LaMo2Ge2C (P4/mmm)

This crystal was modelled from LaMo2Si2C (P4/mmm; itself a constructed crystal) by replacing Si by Ge.

How was it computed?
Structure relaxed by r2SCAN in our DFT code. Also run on that structure: RPA@r2SCAN (VASP). Relaxed separately: the hybrid HSE06 (our DFT code) and PBEsol (our DFT code).

Computing times, on virtual CPUs of a shared Intel Xeon server
Method | k-points | One run
r2SCAN (our DFT code) | 9×9×7 | 72 s on 1 CPU
PBEsol (our DFT code) | 9×9×7 | 85 s on 1 CPU
r2SCAN+SOC (our DFT code) | 9×9×7 | 2.5 min on 1 CPU
HSE06 (our DFT code) | 7×7×6 | 2 min on 4 CPUs
HSE12s (our DFT code) | 7×7×6 | 2 min on 4 CPUs
RPA@r2SCAN (VASP) | n/a | not given
One run is the wall time to compute the 6-atom cell from scratch, at fixed geometry with those k-points, plus any analysis of its bands, orbitals and charges, which differs between methods. The RPA's time for a cell covers about twenty starts of its program, on the primitive cell and several k-meshes, which count as one run.

The formation energy's elemental references include diamond-cubic C. The RPA's numerical error is about 5 meV per atom in a crystal with a clear gap and 15 in one without, or at times three times that, so it doesn't resolve smaller differences. HSE06 tends to make a metal's bands too wide and its moments too large, so a GGA is often nearer to measurement. The density of states is a broadened average over interpolated bands, and can be 20% or more from the value at the Fermi level itself.

Where are the atoms?
The crystal is tetragonal (P4/mmm). Its primitive cell in extended XYZ format, in Å:
6
Lattice="3.0099 0 3.0099 3.0099 0 -3.0099 0 5.6291 0" pbc="T T T"
C 0 2.815 0
Ge 3.01 1.256 0
Ge 3.01 4.373 0
Mo 1.505 2.815 -1.505
Mo 1.505 2.815 1.505
La 0 0 0

What does the calculation predict?
Formation energy (eV/atom): r2SCAN gives −0.477, HSE06 gives −0.470, PBEsol gives −0.478, RPA@r2SCAN gives −0.427
Volume per atom (Å³): r2SCAN gives 17.00, HSE06 gives 16.75, PBEsol gives 16.58
Bulk modulus (GPa): HSE06 gives 173, PBEsol gives 170
Density of states at E_F (states/eV per atom): r2SCAN gives 0.48, HSE06 gives 0.34, PBEsol gives 0.52
Shear modulus (GPa): HSE06 gives 106, PBEsol gives 100
Debye temperature from elasticity (K): HSE06 gives 467, PBEsol gives 454
Highest phonon at Γ (cm⁻¹): r2SCAN gives 484, HSE06 gives 495, PBEsol gives 527

It has no band gap in r2SCAN, and the states at the Fermi level are mainly Mo d. It has none in HSE06 or HSE12s either.

What is known of its stability?
At 0 K, r2SCAN finds no imaginary vibration at the zone centre.